Relaxed structures: I4/mmm Ca4Sb2O(001) on Fm-3m PbSe(100)

4 cells of Ca4Sb2O(001) on 5 of PbSe(100), with [100] along [01-3]; the film is strained by +3.8% and +3.8% in the plane and −1.9% along its normal. The learned potential PET-MAD placed the film on the substrate, for up to three pairs of terminations. DFT then relaxed up to 6 Å on each side of the interface, with the rest of the substrate held and the rest of the film rigid, and the same atoms of each slab alone.

The interface (48 Ca, 12 O, 40 Pb, 24 Sb and 40 Se atoms), relaxed in r2SCAN+rVV10:
164
Lattice="4.3452 8.6904 0 -8.6904 4.3452 0 0 0 60.48" pbc="T T F"
Pb -2.178 2.171 7.602
Se -4.348 4.338 7.582
Se -0.002 4.338 7.582
Pb -6.523 6.516 7.602
Pb -2.178 6.516 7.602
Pb 2.167 6.516 7.602
Se -4.348 8.683 7.582
Se -0.003 8.683 7.582
Pb -2.178 10.861 7.602
Se -4.348 13.028 7.582
Se -2.177 2.169 10.487
Pb -4.349 4.345 10.48
Pb -0.003 4.345 10.48
Se -6.522 6.514 10.487
Se -2.177 6.514 10.487
Se 2.168 6.514 10.487
Pb -4.349 8.69 10.48
Pb -0.003 8.69 10.48
Pb 4.342 8.69 10.48
Se -2.177 10.859 10.487
Se 0 0 13.689
Pb -2.173 2.173 13.689
Se -4.345 4.345 13.689
Se 0 4.345 13.689
Pb -6.518 6.518 13.689
Pb -2.173 6.518 13.689
Pb 2.173 6.518 13.689
Se -4.345 8.69 13.689
Se 0 8.69 13.689
Pb -2.173 10.863 13.689
Pb 0 0 16.761
Se -2.173 2.173 16.761
Pb -4.345 4.345 16.761
Pb 0 4.345 16.761
Se -6.518 6.518 16.761
Se -2.173 6.518 16.761
Se 2.173 6.518 16.761
Pb -4.345 8.69 16.761
Pb 0 8.69 16.761
Se -2.173 10.863 16.761
Se 0 0 19.834
Pb -2.173 2.173 19.834
Se -4.345 4.345 19.834
Se 0 4.345 19.834
Pb -6.518 6.518 19.834
Pb -2.173 6.518 19.834
Pb 2.173 6.518 19.834
Se -4.345 8.69 19.834
Se 0 8.69 19.834
Pb -2.173 10.863 19.834
Pb 0 0 22.906
Se -2.173 2.173 22.906
Pb -4.345 4.345 22.906
Pb 0 4.345 22.906
Se -6.518 6.518 22.906
Se -2.173 6.518 22.906
Se 2.173 6.518 22.906
Pb -4.345 8.69 22.906
Pb 0 8.69 22.906
Se -2.173 10.863 22.906
Pb -2.174 10.863 25.912
Pb -2.195 2.037 25.993
Se -4.327 4.283 26.011
Se -8.629 4.364 26.011
Pb -6.381 6.495 25.994
Pb -2.309 6.54 25.994
Pb 2.193 6.656 25.995
Se -0.063 8.674 26.01
Se -4.364 8.751 26.011
Se 0.002 4.344 26.082
Pb 0.004 4.341 28.804
Se -2.015 1.934 29.004
Se -2.413 6.359 29.005
Se -6.274 6.672 29.004
Se 2.019 6.764 29.004
Pb -4.059 3.861 29.2
Pb -8.206 4.631 29.198
Pb -0.486 8.4 29.205
Pb -4.634 9.177 29.203
Se -2.172 10.862 29.181
Ca -4.34 6.522 31.472
Ca 2.172 8.704 31.473
Ca -0.005 4.35 32.141
Ca -2.177 10.866 32.098
Sb -3.333 3.363 32.345
Sb -7.709 5.364 32.344
Sb -0.988 7.679 32.346
Sb -5.364 9.678 32.345
Ca -1.117 2.125 34.542
O -0.004 4.349 34.457
Ca -2.228 5.462 34.542
Ca 1.111 6.573 34.54
Ca -6.47 7.58 34.54
Ca -5.44 4.382 34.562
Ca -3.257 8.661 34.563
Ca 0.029 9.786 34.563
O -2.176 10.867 34.568
Ca -4.382 11.948 34.562
O -4.348 6.521 34.754
O 2.169 8.694 34.753
Sb -3.261 3.263 36.733
Sb -7.607 5.436 36.733
Sb -1.089 7.608 36.733
Sb -5.434 9.781 36.733
Ca -0.005 4.349 37.135
Ca -4.35 6.521 37.135
Ca 2.167 8.694 37.135
Ca -2.178 10.867 37.135
Ca -3.264 3.263 39.901
Ca -7.609 5.436 39.901
Ca -1.092 7.608 39.901
Ca -5.437 9.781 39.901
Sb -0.005 4.347 40.304
Sb -4.35 6.52 40.304
Sb 2.168 8.693 40.304
Sb -2.178 10.865 40.304
Ca -1.092 2.176 42.505
O -3.264 3.264 42.504
Ca -5.437 4.348 42.505
O -7.61 5.436 42.504
Ca -2.177 5.434 42.505
Ca 1.081 6.521 42.505
Ca -6.522 7.607 42.505
O -1.092 7.609 42.504
Ca -3.264 8.694 42.505
O -5.437 9.781 42.504
Ca -0.005 9.78 42.505
Ca -4.35 11.952 42.505
Sb -0.003 4.349 44.706
Sb -4.348 6.522 44.706
Sb 2.17 8.694 44.706
Sb -2.175 10.867 44.706
Ca -3.264 3.262 45.109
Ca -7.609 5.435 45.109
Ca -1.092 7.608 45.109
Ca -5.437 9.78 45.109
Ca -0.005 4.349 47.875
Ca -4.351 6.522 47.875
Ca 2.167 8.695 47.875
Ca -2.178 10.867 47.875
Sb -3.264 3.261 48.277
Sb -7.609 5.434 48.277
Sb -1.091 7.606 48.277
Sb -5.436 9.779 48.277
Ca -1.091 2.173 50.477
Ca -5.436 4.346 50.477
O -0.007 4.349 50.531
Ca -2.177 5.432 50.478
O -4.352 6.521 50.531
Ca 1.081 6.518 50.477
Ca -6.523 7.604 50.478
Ca -3.264 8.691 50.477
O 2.166 8.694 50.531
Ca -0.005 9.777 50.478
O -2.179 10.867 50.531
Ca -4.35 11.949 50.478
Sb -3.266 3.264 52.699
Sb -7.611 5.436 52.699
Sb -1.093 7.609 52.699
Sb -5.439 9.781 52.699
Ca -0.005 4.348 52.925
Ca -4.35 6.521 52.925
Ca 2.168 8.693 52.925
Ca -2.178 10.866 52.925

The strained slab of I4/mmm Ca4Sb2O(001) alone (48 Ca, 12 O and 24 Sb atoms), relaxed in r2SCAN+rVV10:
84
Lattice="4.3452 8.6904 0 -8.6904 4.3452 0 0 0 34.56" pbc="T T F"
Ca -0.007 4.35 6.857
Ca -4.35 6.523 6.856
Ca 2.169 8.695 6.856
Ca -2.179 10.87 6.857
Sb -3.266 3.266 7.082
Sb -7.609 5.437 7.083
Sb -1.093 7.61 7.082
Sb -5.437 9.782 7.082
O -0.005 4.35 9.247
O 2.169 8.693 9.248
Ca -1.092 2.176 9.305
Ca -5.436 4.347 9.308
Ca -2.179 5.436 9.305
O -4.351 6.522 9.251
Ca 1.082 6.519 9.304
Ca -6.524 7.607 9.304
Ca -3.264 8.694 9.307
Ca -0.006 9.78 9.303
O -2.179 10.868 9.251
Ca -4.352 11.955 9.305
Sb -3.263 3.263 11.512
Sb -7.608 5.436 11.512
Sb -1.09 7.609 11.512
Sb -5.435 9.781 11.512
Ca -0.006 4.349 11.915
Ca -4.351 6.522 11.915
Ca 2.166 8.694 11.915
Ca -2.179 10.867 11.915
Ca -3.265 3.264 14.681
Ca -7.611 5.436 14.681
Ca -1.093 7.609 14.681
Ca -5.438 9.781 14.681
Sb -0.006 4.348 15.083
Sb -4.351 6.52 15.083
Sb 2.167 8.693 15.083
Sb -2.179 10.866 15.083
Ca -1.093 2.176 17.284
O -3.265 3.264 17.283
Ca -5.438 4.349 17.284
O -7.611 5.436 17.283
Ca -2.178 5.435 17.285
Ca 1.08 6.521 17.284
Ca -6.523 7.607 17.285
O -1.093 7.609 17.283
Ca -3.265 8.694 17.284
O -5.438 9.782 17.283
Ca -0.005 9.78 17.285
Ca -4.351 11.953 17.285
Sb -0.004 4.35 19.486
Sb -4.349 6.522 19.486
Sb 2.169 8.695 19.486
Sb -2.176 10.867 19.486
Ca -3.265 3.263 19.888
Ca -7.61 5.435 19.888
Ca -1.093 7.608 19.888
Ca -5.438 9.781 19.888
Ca -0.006 4.35 22.654
Ca -4.352 6.522 22.654
Ca 2.166 8.695 22.654
Ca -2.179 10.868 22.654
Sb -3.265 3.261 23.056
Sb -7.61 5.434 23.056
Sb -1.092 7.607 23.056
Sb -5.438 9.779 23.056
Ca -1.092 2.174 25.257
Ca -5.437 4.346 25.257
O -0.008 4.349 25.31
Ca -2.178 5.432 25.258
O -4.353 6.522 25.31
Ca 1.081 6.519 25.257
Ca -6.524 7.605 25.258
Ca -3.265 8.691 25.257
O 2.165 8.694 25.31
Ca -0.006 9.777 25.258
O -2.18 10.867 25.31
Ca -4.351 11.95 25.258
Sb -3.267 3.264 27.479
Sb -7.612 5.437 27.479
Sb -1.094 7.609 27.479
Sb -5.439 9.782 27.479
Ca -0.006 4.349 27.704
Ca -4.351 6.521 27.704
Ca 2.167 8.694 27.704
Ca -2.179 10.866 27.704
